Relaxed structures from a DFT study of an adlayer of acac on Co/Si-terminated CoSi2(110)

They can include metastable forms and reference structures, such as a clean host or a free molecule. Learned potentials proposed many of the starting structures, and made any amorphous part.

A slab (C25Co40H35O10Si80), relaxed in rev-vdW-DF2 with the first 72 atoms held:
190
Lattice="13.1029 0 0 -4.3676 12.3535 0 0 0 27.5" pbc="T T F"
Co 0 0 6
Co 6.551 0 6
Si 2.184 0.772 6
Si 8.735 0.772 6
Si 0 2.316 6
Si 6.551 2.316 6
Co 2.184 3.088 6
Co 8.735 3.088 6
Si 4.368 3.861 6
Si 10.919 3.861 6
Si 2.184 5.405 6
Si 8.735 5.405 6
Co -2.184 6.177 6
Co 4.368 6.177 6
Si 0 6.949 6
Si 6.551 6.949 6
Si -2.184 8.493 6
Si 4.368 8.493 6
Co 0 9.265 6
Co 6.552 9.265 6
Si 2.184 10.037 6
Si 8.735 10.037 6
Si 0 11.581 6
Si 6.551 11.581 6
Co 3.276 0 7.891
Co 9.827 0 7.891
Si 5.46 0.772 7.891
Si 12.011 0.772 7.891
Si 3.276 2.316 7.891
Si 9.827 2.316 7.891
Co -1.092 3.088 7.891
Co 5.459 3.088 7.891
Si 1.092 3.861 7.891
Si 7.643 3.861 7.891
Si -1.092 5.405 7.891
Si 5.46 5.405 7.891
Co 1.092 6.177 7.891
Co 7.643 6.177 7.891
Si 3.276 6.949 7.891
Si 9.827 6.949 7.891
Si 1.092 8.493 7.891
Si 7.643 8.493 7.891
Co -3.276 9.265 7.891
Co 3.276 9.265 7.891
Si -1.092 10.037 7.891
Si 5.46 10.037 7.891
Si -3.276 11.581 7.891
Si 3.276 11.581 7.891
Co 0 0 9.783
Co 6.551 0 9.783
Si 2.184 0.772 9.783
Si 8.735 0.772 9.783
Si 0 2.316 9.783
Si 6.551 2.316 9.783
Co 2.184 3.088 9.783
Co 8.735 3.088 9.783
Si 4.368 3.861 9.783
Si 10.919 3.861 9.783
Si 2.184 5.405 9.783
Si 8.735 5.405 9.783
Co -2.184 6.177 9.783
Co 4.368 6.177 9.783
Si 0 6.949 9.783
Si 6.551 6.949 9.783
Si -2.184 8.493 9.783
Si 4.368 8.493 9.783
Co 0 9.265 9.783
Co 6.552 9.265 9.783
Si 2.184 10.037 9.783
Si 8.735 10.037 9.783
Si 0 11.581 9.783
Si 6.551 11.581 9.783
Si 5.567 5.322 11.515
Si 11.96 0.786 11.599
Si 9.852 2.292 11.556
Si -1.073 5.409 11.602
Si 3.218 6.996 11.589
Si 9.799 6.989 11.598
Si -3.257 11.562 11.609
Co 3.282 0.017 11.719
Co 9.789 0.008 11.742
Si 5.469 0.757 11.685
Si 3.255 2.327 11.742
Si 1.062 3.821 11.666
Si 7.751 3.848 11.735
Co 1.077 6.199 11.698
Co 7.684 6.156 11.699
Si 7.599 8.481 11.713
Co -3.268 9.271 11.696
Co 3.261 9.312 11.71
Si 5.447 10.018 11.674
Si -1.045 10.069 11.688
Si 3.24 11.644 11.702
Co 11.973 3.102 11.81
Si 1.081 8.553 11.756
Co 5.537 3.057 11.926
Co 4.343 5.949 13.213
Si 6.349 6.909 13.344
Si 1.909 0.752 13.38
Si 2.223 5.248 13.369
Co -2.128 6.37 13.358
Si -2.011 8.574 13.436
Si 8.631 10.005 13.431
Co 8.58 12.276 13.361
Co 9.085 3.053 13.479
Si 0.022 6.997 13.523
Si 4.275 8.255 13.479
Si 2.204 10.231 13.512
Si 6.543 11.428 13.479
Co 6.546 0.153 13.595
Si 8.717 0.805 13.594
Si -0.122 2.189 13.65
Co 2.047 3.051 13.622
Si 4.267 3.732 13.616
Si 11.051 4.201 13.581
Si 8.86 5.492 13.563
Co 6.41 9.205 13.61
Si -0.009 11.66 13.627
Si 6.876 2.411 13.662
Co 0.045 9.363 13.679
O 3.243 8.099 14.832
O 8.959 9.303 14.98
O 3.893 0.12 15.068
O 8.289 6.104 15.075
C 6.973 6.693 15.136
O 0.597 6.928 15.146
C 2.543 0.518 15.184
C 10.104 2.674 15.227
O 4.376 3.166 15.227
C 2.651 9.347 15.21
O 9.189 0.497 15.321
O -0.589 2.608 15.257
O 6.978 3.084 15.29
H 9.18 3.313 15.307
C 11.39 3.477 15.362
C 6.86 8.151 15.531
O 6.316 0.07 15.573
C 2.28 1.963 15.553
C 3.04 3.125 15.617
C 0.28 8.211 15.604
C 1.195 9.263 15.576
C 7.698 9.251 15.557
C 9.968 1.411 15.849
H 5.923 4.901 15.835
H 4.553 10.101 15.822
H -2.486 10.908 15.826
H 5.003 6.408 15.947
H 1.322 2.069 16.068
C 6.004 5.962 16.064
H 0.869 10.143 16.131
H 7.644 11.323 16.113
H 2.95 5.221 16.182
H -1.747 7.687 16.174
H 5.984 8.313 16.165
C -2.554 11.954 16.152
H -3.617 12.226 16.215
C 3.558 9.953 16.268
H -0.656 5.056 16.378
C -1.545 4.427 16.53
C 7.154 2.826 16.574
C 2.66 4.233 16.567
H 10.682 5.089 16.618
C -0.873 8.22 16.576
C 7.474 10.337 16.564
H 3.223 10.92 16.639
C 6.168 0.507 16.744
H 1.581 4.235 16.766
H 8.247 4.694 16.75
H -1.17 9.244 16.839
H 11.76 1.089 16.956
H 6.462 10.297 16.983
C 10.669 1.064 17.118
H 6.304 6.105 17.118
H 3.644 9.236 17.106
C 6.713 1.715 17.247
H -2.116 12.055 17.163
H 0.095 11.706 17.287
C 7.861 3.888 17.382
H 8.206 10.207 17.381
H 10.361 0.079 17.482
H 11.676 3.87 17.477
H 3.2 4.067 17.518
H -0.548 7.697 17.494
C 1.045 12.01 17.745
H 10.45 1.822 17.886
H 8.688 3.43 17.945
H 1.607 11.099 18.005
H 7.173 4.326 18.121
H 6.784 1.783 18.335
H 5.207 0.211 18.669

A slab (C25Co40H35O10Si80), relaxed in rev-vdW-DF2 with the first 72 atoms held:
190
Lattice="13.1029 0 0 -4.3676 12.3535 0 0 0 27.5" pbc="T T F"
Co 0 0 6
Co 6.551 0 6
Si 2.184 0.772 6
Si 8.735 0.772 6
Si 0 2.316 6
Si 6.551 2.316 6
Co 2.184 3.088 6
Co 8.735 3.088 6
Si 4.368 3.861 6
Si 10.919 3.861 6
Si 2.184 5.405 6
Si 8.735 5.405 6
Co -2.184 6.177 6
Co 4.368 6.177 6
Si 0 6.949 6
Si 6.551 6.949 6
Si -2.184 8.493 6
Si 4.368 8.493 6
Co 0 9.265 6
Co 6.552 9.265 6
Si 2.184 10.037 6
Si 8.735 10.037 6
Si 0 11.581 6
Si 6.551 11.581 6
Co 3.276 0 7.891
Co 9.827 0 7.891
Si 5.46 0.772 7.891
Si 12.011 0.772 7.891
Si 3.276 2.316 7.891
Si 9.827 2.316 7.891
Co -1.092 3.088 7.891
Co 5.459 3.088 7.891
Si 1.092 3.861 7.891
Si 7.643 3.861 7.891
Si -1.092 5.405 7.891
Si 5.46 5.405 7.891
Co 1.092 6.177 7.891
Co 7.643 6.177 7.891
Si 3.276 6.949 7.891
Si 9.827 6.949 7.891
Si 1.092 8.493 7.891
Si 7.643 8.493 7.891
Co -3.276 9.265 7.891
Co 3.276 9.265 7.891
Si -1.092 10.037 7.891
Si 5.46 10.037 7.891
Si -3.276 11.581 7.891
Si 3.276 11.581 7.891
Co 0 0 9.783
Co 6.551 0 9.783
Si 2.184 0.772 9.783
Si 8.735 0.772 9.783
Si 0 2.316 9.783
Si 6.551 2.316 9.783
Co 2.184 3.088 9.783
Co 8.735 3.088 9.783
Si 4.368 3.861 9.783
Si 10.919 3.861 9.783
Si 2.184 5.405 9.783
Si 8.735 5.405 9.783
Co -2.184 6.177 9.783
Co 4.368 6.177 9.783
Si 0 6.949 9.783
Si 6.551 6.949 9.783
Si -2.184 8.493 9.783
Si 4.368 8.493 9.783
Co 0 9.265 9.783
Co 6.552 9.265 9.783
Si 2.184 10.037 9.783
Si 8.735 10.037 9.783
Si 0 11.581 9.783
Si 6.551 11.581 9.783
Si 11.957 0.816 11.592
Si 5.463 5.386 11.635
Si 3.244 6.99 11.592
Co 3.253 9.269 11.587
Si -3.248 11.583 11.625
Co 3.32 0.019 11.738
Si 5.508 0.699 11.711
Si 9.762 2.391 11.746
Co 5.459 3.052 11.709
Si 1.067 3.835 11.687
Si 7.653 3.881 11.65
Si -1.111 5.424 11.67
Co 1.091 6.173 11.694
Co 7.662 6.181 11.731
Si 9.835 6.937 11.656
Si 1.078 8.528 11.695
Si 7.607 8.512 11.742
Co -3.27 9.274 11.68
Si 5.434 10.02 11.697
Si -1.028 10.1 11.66
Si 3.264 11.577 11.662
Co 9.788 0.045 11.766
Si 3.236 2.335 11.757
Co 11.94 3.131 11.781
Si -1.971 8.525 13.25
Si 2 0.766 13.404
Si 6.63 2.185 13.359
Co 4.237 6.201 13.387
Si 6.33 6.968 13.38
Si 8.684 10.063 13.448
Si 6.597 11.497 13.45
Co 8.626 12.349 13.379
Si 0.007 2.24 13.493
Si 4.316 3.903 13.455
Si 2.221 5.313 13.458
Co -2.067 6.337 13.54
Si 0.079 6.959 13.483
Si 2.23 9.994 13.485
Si 8.797 0.894 13.618
Co 8.611 3.226 13.633
Si 10.819 4.029 13.584
Si 8.825 5.575 13.606
Si 4.263 8.5 13.575
Si 0.062 11.659 13.63
Co 2.345 12.289 13.622
Co 2.09 3.112 13.672
Co 0.054 9.305 13.741
Co 6.452 9.289 13.651
O 4.609 3.214 15.022
O 8.979 9.345 14.999
O 4.031 0.13 15.084
O 9.623 0.642 15.146
O 8.381 6.32 15.075
O 0.701 6.942 15.101
C 2.692 0.599 15.204
O 11.326 3.577 15.204
C 7.034 6.765 15.17
C 0.662 8.314 15.422
O -2.053 6.864 15.478
C 6.854 8.21 15.543
C 7.684 9.324 15.53
C 2.517 2.052 15.587
C 3.331 3.18 15.581
O 8.373 3.265 15.572
O 2.37 12.243 15.561
C -0.68 8.853 15.69
H 6.264 4.844 15.823
H -2.487 11.035 15.823
H 2.742 8.364 16.001
H 3.261 5.279 16.113
C 6.246 5.896 16.132
C -1.732 7.918 16.088
H 7.73 11.393 16.067
H 1.623 2.197 16.202
H 5.197 6.225 16.166
H 5.96 8.369 16.154
C -2.436 12.07 16.185
H 0.9 0.077 16.314
H -0.677 9.777 16.277
C 11.176 4.158 16.393
H -0.061 5.203 16.354
C 1.762 8.672 16.392
C 9.542 0.601 16.466
H 11.624 1.126 16.457
C 7.443 10.431 16.509
C 3.102 4.291 16.571
H 1.779 9.75 16.592
C 8.719 3.689 16.706
H 6.389 10.47 16.818
C 2.736 12.334 16.756
H 2.091 4.258 16.993
C -0.637 4.553 17.031
C 9.983 4.256 17.062
H 6.672 5.994 17.147
C 8.433 0.246 17.201
C 10.81 0.99 17.18
H -0.039 3.64 17.201
H -1.93 12.094 17.169
H 1.58 8.13 17.34
H 0.714 11.924 17.341
H 6.754 3.204 17.441
H 3.835 4.175 17.389
H 9.699 7.654 17.393
C -2.439 8.178 17.393
H 8.076 10.266 17.401
H -2.585 9.256 17.55
H 10.659 1.941 17.711
C 7.734 3.492 17.839
C 1.665 12.189 17.818
H 11.091 0.235 17.927
H -0.791 5.059 17.993
H 10.038 4.686 18.064
H -1.821 7.802 18.227
H 8.576 0.252 18.284
H 5.905 0.794 18.349
H 7.642 4.405 18.445
H 8.098 2.691 18.504
H 1.947 11.435 18.569

A slab (C30Co40H42O12Si80), relaxed in rev-vdW-DF2 with the first 72 atoms held:
204
Lattice="13.1029 0 0 -4.3676 12.3535 0 0 0 27.5" pbc="T T F"
Co 0 0 6
Co 6.551 0 6
Si 2.184 0.772 6
Si 8.735 0.772 6
Si 0 2.316 6
Si 6.551 2.316 6
Co 2.184 3.088 6
Co 8.735 3.088 6
Si 4.368 3.861 6
Si 10.919 3.861 6
Si 2.184 5.405 6
Si 8.735 5.405 6
Co -2.184 6.177 6
Co 4.368 6.177 6
Si 0 6.949 6
Si 6.551 6.949 6
Si -2.184 8.493 6
Si 4.368 8.493 6
Co 0 9.265 6
Co 6.552 9.265 6
Si 2.184 10.037 6
Si 8.735 10.037 6
Si 0 11.581 6
Si 6.551 11.581 6
Co 3.276 0 7.891
Co 9.827 0 7.891
Si 5.46 0.772 7.891
Si 12.011 0.772 7.891
Si 3.276 2.316 7.891
Si 9.827 2.316 7.891
Co -1.092 3.088 7.891
Co 5.459 3.088 7.891
Si 1.092 3.861 7.891
Si 7.643 3.861 7.891
Si -1.092 5.405 7.891
Si 5.46 5.405 7.891
Co 1.092 6.177 7.891
Co 7.643 6.177 7.891
Si 3.276 6.949 7.891
Si 9.827 6.949 7.891
Si 1.092 8.493 7.891
Si 7.643 8.493 7.891
Co -3.276 9.265 7.891
Co 3.276 9.265 7.891
Si -1.092 10.037 7.891
Si 5.46 10.037 7.891
Si -3.276 11.581 7.891
Si 3.276 11.581 7.891
Co 0 0 9.783
Co 6.551 0 9.783
Si 2.184 0.772 9.783
Si 8.735 0.772 9.783
Si 0 2.316 9.783
Si 6.551 2.316 9.783
Co 2.184 3.088 9.783
Co 8.735 3.088 9.783
Si 4.368 3.861 9.783
Si 10.919 3.861 9.783
Si 2.184 5.405 9.783
Si 8.735 5.405 9.783
Co -2.184 6.177 9.783
Co 4.368 6.177 9.783
Si 0 6.949 9.783
Si 6.551 6.949 9.783
Si -2.184 8.493 9.783
Si 4.368 8.493 9.783
Co 0 9.265 9.783
Co 6.552 9.265 9.783
Si 2.184 10.037 9.783
Si 8.735 10.037 9.783
Si 0 11.581 9.783
Si 6.551 11.581 9.783
Si 9.861 2.282 11.594
Si 1.056 3.874 11.613
Si 7.638 3.862 11.629
Si 5.489 5.375 11.616
Si 3.265 6.954 11.613
Si 9.817 6.995 11.607
Si 1.109 8.499 11.6
Si 5.443 10.061 11.607
Si 3.302 11.597 11.615
Co 3.274 0.006 11.739
Si 12.064 0.732 11.692
Si 5.471 0.756 11.699
Si 3.227 2.368 11.727
Co 5.426 3.071 11.71
Co 12.014 3.065 11.679
Si -1.134 5.388 11.666
Si 7.568 8.538 11.741
Si -1.098 10.001 11.677
Si -3.28 11.597 11.677
Co 5.515 12.339 11.744
Co 1.02 6.217 11.768
Co 7.684 6.181 11.79
Co 3.269 9.261 11.788
Co 9.789 9.28 11.796
Si 2.314 5.36 13.291
Si 8.623 0.787 13.423
Si -0.001 2.233 13.433
Si 6.663 2.311 13.447
Co 8.804 3.01 13.413
Si 10.842 3.923 13.425
Co 4.394 6.089 13.408
Si 2.234 0.905 13.52
Co 10.709 6.187 13.479
Si 6.511 7.035 13.494
Si 4.393 8.337 13.473
Co 0.088 9.146 13.464
Si 2.221 10.182 13.542
Si 0.067 11.441 13.466
Co 6.57 0.01 13.558
Co 2.003 3.219 13.574
Si 4.371 3.844 13.57
Si -0.223 6.878 13.583
Si -2.073 8.521 13.587
Co 6.291 9.429 13.592
Si 8.572 10.014 13.553
Si 6.68 11.671 13.566
Co -4.256 12.346 13.634
Si 8.624 5.206 13.694
O -0.989 3.181 14.774
O 1.565 9.084 14.86
O 3.023 0.887 15.009
O 7.229 7.129 15.022
O 3.767 7.551 14.984
O 4.591 3.097 15.085
C 9.703 6.926 15.08
O 8.833 9.294 15.06
O 5.968 12.308 15.051
C 4.152 0.038 15.151
C 5.514 0.733 15.187
C 5.739 2.25 15.16
O 0.309 6.439 15.234
C 9.958 8.44 15.238
C 8.322 6.288 15.32
O 1.812 3.273 15.47
O 5.894 9.593 15.624
O -4.025 12.157 15.584
H 10.408 6.414 15.763
H 6.103 0.307 16.017
H 9.93 2.547 16.033
C 12.01 3.04 16.118
H 6.794 3.774 16.229
H 2.572 5.707 16.179
C 4.18 7.139 16.183
C 1.745 8.974 16.165
H 3.61 9.998 16.219
C 6.57 2.71 16.344
H -1.474 11.116 16.272
H 8.292 0.094 16.356
H 7.52 2.163 16.405
H 0.228 10.685 16.45
C -0.466 11.525 16.365
C 6.062 12.322 16.366
H 10.293 4.206 16.46
H 4.172 5.008 16.451
C 0.329 6.909 16.47
C 1.377 2.985 16.61
C 10.625 3.17 16.624
C -2.546 8.742 16.603
C 3.534 5.88 16.675
H -1.51 8.393 16.682
C 5.976 8.854 16.653
C 8.583 12.197 16.742
C 8.112 5.812 16.754
H -2.553 9.82 16.776
C 2.681 9.935 16.805
H 2.251 10.948 16.824
C -0.013 2.857 16.935
H 7.054 5.562 16.908
C 1.053 8.019 16.901
H 8.716 4.939 17.022
C 5.133 7.754 16.959
C 9.111 0.054 17.083
H -1.318 5.699 17.128
C 7.213 12.316 17.108
H 7.928 9.517 17.182
H 3.344 2.537 17.299
H 6.007 2.555 17.285
H -0.398 12.131 17.289
H 8.367 6.63 17.447
H 9.963 8.26 17.4
C -0.358 6.075 17.507
H 1.806 0.044 17.617
H 9.067 0.939 17.735
C 2.388 2.865 17.726
H 10.556 2.938 17.695
C 7.012 9.2 17.694
H 4.608 11.524 17.725
H 0.25 5.191 17.757
H 3.389 5.934 17.765
H 2.92 9.629 17.832
H 5.323 7.265 17.916
C -3.566 12.085 17.912
H -0.248 2.691 17.988
H 1.124 8.134 17.985
H 11.408 0.016 18.186
H 2.544 3.85 18.197
H 6.654 10.043 18.307
H -3.52 11.036 18.253
H -0.537 6.65 18.425
H 7.214 8.354 18.362
H 2.053 2.175 18.511
H 0.453 0.331 18.765

A slab (C30Co40H42O12Si80), relaxed in rev-vdW-DF2 with the first 72 atoms held:
204
Lattice="13.1029 0 0 -4.3676 12.3535 0 0 0 27.5" pbc="T T F"
Co 0 0 6
Co 6.551 0 6
Si 2.184 0.772 6
Si 8.735 0.772 6
Si 0 2.316 6
Si 6.551 2.316 6
Co 2.184 3.088 6
Co 8.735 3.088 6
Si 4.368 3.861 6
Si 10.919 3.861 6
Si 2.184 5.405 6
Si 8.735 5.405 6
Co -2.184 6.177 6
Co 4.368 6.177 6
Si 0 6.949 6
Si 6.551 6.949 6
Si -2.184 8.493 6
Si 4.368 8.493 6
Co 0 9.265 6
Co 6.552 9.265 6
Si 2.184 10.037 6
Si 8.735 10.037 6
Si 0 11.581 6
Si 6.551 11.581 6
Co 3.276 0 7.891
Co 9.827 0 7.891
Si 5.46 0.772 7.891
Si 12.011 0.772 7.891
Si 3.276 2.316 7.891
Si 9.827 2.316 7.891
Co -1.092 3.088 7.891
Co 5.459 3.088 7.891
Si 1.092 3.861 7.891
Si 7.643 3.861 7.891
Si -1.092 5.405 7.891
Si 5.46 5.405 7.891
Co 1.092 6.177 7.891
Co 7.643 6.177 7.891
Si 3.276 6.949 7.891
Si 9.827 6.949 7.891
Si 1.092 8.493 7.891
Si 7.643 8.493 7.891
Co -3.276 9.265 7.891
Co 3.276 9.265 7.891
Si -1.092 10.037 7.891
Si 5.46 10.037 7.891
Si -3.276 11.581 7.891
Si 3.276 11.581 7.891
Co 0 0 9.783
Co 6.551 0 9.783
Si 2.184 0.772 9.783
Si 8.735 0.772 9.783
Si 0 2.316 9.783
Si 6.551 2.316 9.783
Co 2.184 3.088 9.783
Co 8.735 3.088 9.783
Si 4.368 3.861 9.783
Si 10.919 3.861 9.783
Si 2.184 5.405 9.783
Si 8.735 5.405 9.783
Co -2.184 6.177 9.783
Co 4.368 6.177 9.783
Si 0 6.949 9.783
Si 6.551 6.949 9.783
Si -2.184 8.493 9.783
Si 4.368 8.493 9.783
Co 0 9.265 9.783
Co 6.552 9.265 9.783
Si 2.184 10.037 9.783
Si 8.735 10.037 9.783
Si 0 11.581 9.783
Si 6.551 11.581 9.783
Si 9.857 2.283 11.603
Si 1.052 3.885 11.614
Si 7.615 3.85 11.622
Si 3.258 6.901 11.64
Si 9.802 7.003 11.579
Si 1.132 8.505 11.58
Si 5.46 10.058 11.616
Si 3.305 11.59 11.607
Co 3.272 0.011 11.732
Si 12.041 0.737 11.687
Si 5.457 0.777 11.684
Si 3.202 2.377 11.735
Co 5.398 3.102 11.711
Co 12.007 3.083 11.67
Si -1.139 5.41 11.677
Si 5.46 5.404 11.665
Si 7.633 8.512 11.672
Si -1.082 10.007 11.671
Si -3.288 11.61 11.704
Co 5.503 12.336 11.74
Co 7.686 6.146 11.785
Co 3.285 9.247 11.754
Co -3.268 9.284 11.774
Co 1.026 6.223 11.883
Si 8.6 0.798 13.403
Si -0.058 2.24 13.434
Si 6.636 2.305 13.439
Co 8.769 3.023 13.412
Si 10.809 3.941 13.407
Si 4.478 8.391 13.371
Si 2.186 0.898 13.498
Si 4.292 3.873 13.529
Si 2.255 5.431 13.518
Co 10.631 6.205 13.459
Si 6.481 6.972 13.454
Co 0.107 9.105 13.45
Co 6.496 9.373 13.453
Si 8.656 10.073 13.517
Si 2.194 10.165 13.481
Si 0.052 11.415 13.457
Co 2.177 12.349 13.53
Co 1.948 3.249 13.598
Co 4.404 6.178 13.589
Si -0.291 6.858 13.642
Si -2.073 8.53 13.594
Si 6.654 11.624 13.58
Co 0.05 0.038 13.655
Si 8.561 5.212 13.749
O -1.119 3.285 14.762
O 2.813 6.543 14.805
O 1.667 9.021 14.822
O 7.222 7.293 14.931
O 4.786 9.174 14.929
O 2.972 0.854 14.985
O 4.496 2.995 14.959
C 4.095 0.001 15.131
C 5.667 2.207 15.118
C 9.663 6.971 15.081
O 8.871 9.379 15.053
O 5.809 12.115 15.067
C 5.464 0.688 15.164
C 9.962 8.478 15.246
O 0.047 6.409 15.335
C 8.264 6.402 15.317
O 1.557 3.096 15.46
C 3.92 6.215 15.639
O -4.117 12.128 15.621
H 10.35 6.442 15.77
H 6.053 0.262 15.993
H 9.703 2.801 15.964
C 11.806 3.153 16.098
H 3.111 4.252 16.091
C 5.055 8.504 16.094
C 1.735 8.979 16.136
H 3.223 10.507 16.143
H 6.58 3.81 16.209
H -1.615 11.194 16.235
H 8.191 0.39 16.308
C 6.415 2.733 16.332
C -0.565 11.478 16.328
C 10.301 0.029 16.354
H 7.393 2.253 16.444
H 10.159 4.442 16.377
C 4.594 7.27 16.384
H 0.025 10.557 16.358
C 0.324 6.876 16.531
H 6.906 9.477 16.482
C 1.121 2.797 16.601
C 10.424 3.391 16.565
C 3.604 5.084 16.58
C -2.584 8.724 16.638
H 6.917 5.64 16.818
C 7.951 6.002 16.752
H -1.627 8.21 16.789
H -2.428 9.788 16.814
C 2.524 10.034 16.842
C 8.445 12.113 16.758
C -0.266 2.84 16.936
C 1.081 7.996 16.878
C 5.971 9.23 17.015
C 11.45 0.019 17.095
C 8.991 0.287 17.05
H 4.515 4.703 17.059
H 3.017 2.037 17.226
H 8.619 5.23 17.151
H 1.862 10.821 17.24
H 5.824 2.557 17.252
H -0.42 12.033 17.276
H 2.943 5.491 17.374
H -1.256 5.741 17.439
H 4.936 6.917 17.362
H 8.032 6.896 17.395
H 9.799 8.352 17.388
H 5.536 10.167 17.382
H 10.317 3.18 17.637
H 9.04 1.191 17.672
C 2.12 2.472 17.685
C -0.223 6.046 17.656
H 3.075 9.598 17.686
H 4.366 11.806 17.72
H -2.734 11.941 17.744
H 0.365 5.121 17.76
H 6.218 8.6 17.88
H -0.529 2.673 17.982
H 1.196 8.127 17.956
C -3.793 11.776 17.955
H 11.275 0.16 18.165
H 2.415 3.396 18.21
H 9.162 10.713 18.207
H 1.696 1.79 18.431
H -0.198 6.59 18.609
H 0.273 0.005 18.838

A slab (C30Co40H42O12Si80), relaxed in rev-vdW-DF2 with the first 72 atoms held:
204
Lattice="13.1029 0 0 -4.3676 12.3535 0 0 0 27.5" pbc="T T F"
Co 0 0 6
Co 6.551 0 6
Si 2.184 0.772 6
Si 8.735 0.772 6
Si 0 2.316 6
Si 6.551 2.316 6
Co 2.184 3.088 6
Co 8.735 3.088 6
Si 4.368 3.861 6
Si 10.919 3.861 6
Si 2.184 5.405 6
Si 8.735 5.405 6
Co -2.184 6.177 6
Co 4.368 6.177 6
Si 0 6.949 6
Si 6.551 6.949 6
Si -2.184 8.493 6
Si 4.368 8.493 6
Co 0 9.265 6
Co 6.552 9.265 6
Si 2.184 10.037 6
Si 8.735 10.037 6
Si 0 11.581 6
Si 6.551 11.581 6
Co 3.276 0 7.891
Co 9.827 0 7.891
Si 5.46 0.772 7.891
Si 12.011 0.772 7.891
Si 3.276 2.316 7.891
Si 9.827 2.316 7.891
Co -1.092 3.088 7.891
Co 5.459 3.088 7.891
Si 1.092 3.861 7.891
Si 7.643 3.861 7.891
Si -1.092 5.405 7.891
Si 5.46 5.405 7.891
Co 1.092 6.177 7.891
Co 7.643 6.177 7.891
Si 3.276 6.949 7.891
Si 9.827 6.949 7.891
Si 1.092 8.493 7.891
Si 7.643 8.493 7.891
Co -3.276 9.265 7.891
Co 3.276 9.265 7.891
Si -1.092 10.037 7.891
Si 5.46 10.037 7.891
Si -3.276 11.581 7.891
Si 3.276 11.581 7.891
Co 0 0 9.783
Co 6.551 0 9.783
Si 2.184 0.772 9.783
Si 8.735 0.772 9.783
Si 0 2.316 9.783
Si 6.551 2.316 9.783
Co 2.184 3.088 9.783
Co 8.735 3.088 9.783
Si 4.368 3.861 9.783
Si 10.919 3.861 9.783
Si 2.184 5.405 9.783
Si 8.735 5.405 9.783
Co -2.184 6.177 9.783
Co 4.368 6.177 9.783
Si 0 6.949 9.783
Si 6.551 6.949 9.783
Si -2.184 8.493 9.783
Si 4.368 8.493 9.783
Co 0 9.265 9.783
Co 6.552 9.265 9.783
Si 2.184 10.037 9.783
Si 8.735 10.037 9.783
Si 0 11.581 9.783
Si 6.551 11.581 9.783
Si 9.867 2.282 11.588
Si 1.067 3.87 11.623
Si 7.63 3.865 11.622
Si -1.117 5.393 11.648
Si 5.479 5.373 11.615
Si 3.27 6.952 11.616
Si 9.808 6.988 11.611
Si 1.111 8.5 11.603
Si 5.445 10.06 11.604
Si 3.311 11.599 11.61
Co 3.262 0.011 11.746
Si 12.09 0.729 11.715
Si 5.466 0.753 11.693
Si 3.22 2.372 11.732
Co -1.064 3.049 11.736
Co 5.421 3.069 11.71
Co 1.034 6.217 11.75
Si 7.558 8.533 11.742
Si -1.096 10.001 11.674
Si -3.277 11.588 11.652
Co 5.531 12.342 11.743
Co 7.659 6.191 11.768
Co 3.275 9.261 11.792
Co 9.786 9.276 11.809
Si 10.79 3.977 13.348
Si 2.308 5.366 13.297
Si 8.631 0.782 13.42
Si 6.666 2.304 13.431
Co 8.8 3.011 13.403
Co 4.396 6.08 13.412
Co 6.578 0.007 13.544
Si 2.232 0.928 13.534
Si -0.006 2.201 13.546
Co 10.747 6.205 13.472
Si 6.511 7.027 13.508
Si 4.385 8.321 13.479
Co 0.093 9.165 13.463
Si 2.226 10.186 13.539
Si 0.071 11.451 13.457
Co 2.005 3.232 13.591
Si 4.369 3.837 13.578
Si 8.64 5.226 13.628
Si -0.194 6.898 13.564
Si -2.063 8.532 13.597
Co 6.277 9.419 13.594
Si 8.551 9.967 13.567
Si 6.695 11.652 13.555
Co -4.221 12.276 13.621
O 1.562 9.113 14.869
O 3.036 0.881 15.014
O -0.89 2.708 15.004
O 7.26 7.102 15.027
O 3.747 7.56 14.995
O 5.99 12.298 15.034
C 4.164 0.033 15.146
O 4.624 3.091 15.088
C 9.744 6.934 15.064
O 8.833 9.273 15.079
C 5.528 0.722 15.182
C 5.764 2.236 15.152
O 0.349 6.472 15.213
C 8.371 6.269 15.278
C 9.974 8.444 15.253
O 1.898 3.243 15.5
O 5.91 9.576 15.625
O -3.999 12.129 15.568
H 10.454 6.412 15.734
H 6.119 0.292 16.007
H 6.815 3.754 16.226
H 2.584 5.684 16.163
C 4.187 7.124 16.177
C 1.767 8.985 16.168
H 3.638 10.001 16.206
H 8.316 0.051 16.345
H 7.58 2.157 16.344
H 10.094 2.531 16.316
C 6.616 2.684 16.324
C -0.881 2.815 16.322
H -1.443 11.078 16.254
H 0.267 10.686 16.44
C -0.446 11.51 16.354
C 6.086 12.291 16.351
H 4.186 5 16.463
C 0.356 6.924 16.456
C -2.535 8.748 16.619
C 6.001 8.823 16.644
C 1.59 2.945 16.679
C 8.214 5.723 16.693
C 3.538 5.867 16.671
H -1.488 8.431 16.694
C 8.608 12.168 16.725
H 10.649 4.142 16.764
H -2.575 9.824 16.801
C 2.717 9.934 16.805
H 2.289 10.948 16.843
C 10.864 3.068 16.887
H 8.816 4.824 16.869
H 7.16 5.484 16.885
C 5.161 7.718 16.941
C 1.082 8.026 16.903
C 9.137 0.031 17.07
C 0.239 2.816 17.118
C 7.237 12.271 17.09
H 3.649 2.703 17.189
H -1.42 5.983 17.194
H 7.941 9.52 17.179
H 6.088 2.496 17.279
H -0.395 12.114 17.28
H 8.519 6.494 17.421
H 9.99 8.243 17.413
H 0.061 5.065 17.473
C -0.357 6.083 17.462
H -2.532 12.341 17.593
H 9.089 0.934 17.697
C 2.691 2.82 17.705
C 7.041 9.156 17.685
H 4.642 11.519 17.736
H 3.376 5.927 17.758
H 2.969 9.614 17.824
H 5.369 7.21 17.885
C -3.544 12.071 17.899
H 10.808 2.826 17.957
H 1.16 8.128 17.987
H 0.068 2.781 18.196
H 7.066 12.315 18.169
H 2.727 3.728 18.331
H 7.276 8.285 18.311
H 6.664 9.957 18.342
H -3.535 11.037 18.284
H 2.507 1.972 18.379
H -0.296 6.518 18.468
H 0.494 0.365 18.724
